Relaxed surfaces of VIr3 (Pm-3m)

Miller indices refer to the conventional cell with roughly a = 3.8 Å. A slab's termination, or an adsorbate's site, needn't be the most stable one. Unless it was free, the lattice is the bulk crystal's, which may come from another functional.

A (111) slab (21 Ir and 7 V atoms), relaxed in r2SCAN:
28
Lattice="5.3874 0 0 2.6937 4.6657 0 0 0 27.7565" pbc="T T F"
Ir 1.381 0.797 7.332
Ir 4.007 0.797 7.332
Ir 2.694 3.071 7.332
V 5.387 3.11 7.408
V 2.694 1.555 9.355
Ir 5.387 1.557 9.487
Ir 4.042 3.887 9.487
Ir 6.733 3.887 9.487
V 0 0 11.711
Ir 4.043 2.334 11.676
Ir 6.732 2.334 11.676
Ir 5.387 4.663 11.676
Ir 1.347 0.778 13.878
Ir 4.041 0.778 13.878
Ir 2.694 3.11 13.878
V 5.387 3.11 13.878
V 2.694 1.555 16.045
Ir 5.387 1.558 16.08
Ir 4.043 3.887 16.08
Ir 6.732 3.887 16.08
Ir 4.042 2.334 18.27
Ir 6.733 2.334 18.27
Ir 5.387 4.664 18.27
V 0 0 18.401
V 5.387 3.11 20.348
Ir 1.313 0.758 20.424
Ir 4.074 0.758 20.424
Ir 2.694 3.15 20.424

A (221) slab (54 Ir and 18 V atoms), relaxed in r2SCAN:
72
Lattice="5.3874 0 0 0 16.1623 0 0 0 25.9885" pbc="T T F"
Ir 1.401 1.293 7.415
Ir 3.986 1.293 7.415
Ir 2.694 7.085 8.019
Ir 0 15.248 8.013
V 0 7.063 8.103
V 2.694 15.351 8.072
Ir 1.375 4.937 8.606
Ir 4.013 4.937 8.606
Ir 1.308 13.068 8.602
Ir 4.079 13.068 8.602
V 2.694 2.648 9.138
Ir 0 2.703 9.236
V 0 10.836 9.276
Ir 2.694 10.774 9.255
Ir 1.346 8.562 9.708
Ir 4.042 8.562 9.708
Ir 1.341 0.446 9.868
Ir 4.046 0.446 9.868
V 2.694 6.241 10.353
Ir 0 6.289 10.422
V 0 14.319 10.383
Ir 2.694 14.376 10.487
Ir 1.341 4.024 11.14
Ir 4.047 4.024 11.14
Ir 1.337 12.114 11.075
Ir 4.051 12.114 11.075
Ir 2.694 1.791 11.734
Ir 0 9.865 11.675
V 2.694 9.884 11.698
V 0 1.848 11.761
Ir 1.341 7.633 12.336
Ir 4.046 7.633 12.336
Ir 1.353 15.722 12.394
Ir 4.034 15.722 12.394
V 0 5.387 12.994
Ir 2.694 5.387 12.994
Ir 0 13.469 12.994
V 2.694 13.469 12.994
Ir 1.353 11.215 13.594
Ir 4.034 11.215 13.594
Ir 1.341 3.142 13.653
Ir 4.046 3.142 13.653
V 0 8.927 14.227
Ir 0 0.91 14.314
V 2.694 0.891 14.29
Ir 2.694 8.984 14.254
Ir 1.341 6.751 14.848
Ir 4.047 6.751 14.848
Ir 1.337 14.823 14.914
Ir 4.051 14.823 14.914
Ir 2.694 12.562 15.501
Ir 0 4.486 15.567
V 2.694 4.534 15.635
V 0 12.618 15.605
Ir 1.341 10.329 16.12
Ir 4.046 10.329 16.12
Ir 1.346 2.213 16.28
Ir 4.042 2.213 16.28
Ir 2.694 0.001 16.734
V 0 16.101 16.713
Ir 0 8.072 16.753
V 2.694 8.127 16.851
Ir 1.375 5.838 17.383
Ir 4.013 5.838 17.383
Ir 1.308 13.87 17.386
Ir 4.079 13.87 17.386
V 0 3.712 17.885
V 2.694 11.586 17.916
Ir 2.694 3.69 17.97
Ir 0 11.689 17.976
Ir 1.401 9.481 18.573
Ir 3.986 9.481 18.573

A (110) slab (36 Ir and 12 V atoms), relaxed in r2SCAN:
48
Lattice="5.3874 0 0 0 7.619 0 0 0 30.7223" pbc="T T F"
Ir 1.288 5.714 7.436
Ir 4.1 5.714 7.436
Ir 2.694 3.816 8.731
V 0 3.935 8.73
V 0 7.494 8.73
Ir 2.694 7.613 8.731
Ir 1.351 1.905 9.912
Ir 4.036 1.905 9.912
Ir 1.341 5.714 10
Ir 4.047 5.714 10
Ir 0 0.008 11.33
V 2.694 0.071 11.316
V 2.694 3.738 11.316
Ir 0 3.801 11.33
Ir 1.351 1.905 12.656
Ir 4.037 1.905 12.656
Ir 1.351 5.714 12.672
Ir 4.037 5.714 12.672
V 0 3.843 14.026
Ir 2.694 3.819 14.02
V 0 7.585 14.026
Ir 2.694 7.61 14.02
Ir 1.345 1.905 15.346
Ir 4.042 1.905 15.346
Ir 1.349 5.714 15.377
Ir 4.039 5.714 15.377
Ir 0 0.009 16.703
V 2.694 0.034 16.696
Ir 0 3.8 16.703
V 2.694 3.776 16.696
Ir 1.343 1.905 18.05
Ir 4.044 1.905 18.05
Ir 1.343 5.714 18.066
Ir 4.044 5.714 18.066
Ir 2.694 3.818 19.393
V 0 3.881 19.406
V 0 7.548 19.406
Ir 2.694 7.611 19.393
Ir 1.353 1.905 20.723
Ir 4.035 1.905 20.723
Ir 1.342 5.714 20.811
Ir 4.045 5.714 20.811
Ir 0 0.006 21.991
V 2.694 0.125 21.993
V 2.694 3.684 21.993
Ir 0 3.803 21.991
Ir 1.406 1.905 23.286
Ir 3.982 1.905 23.286
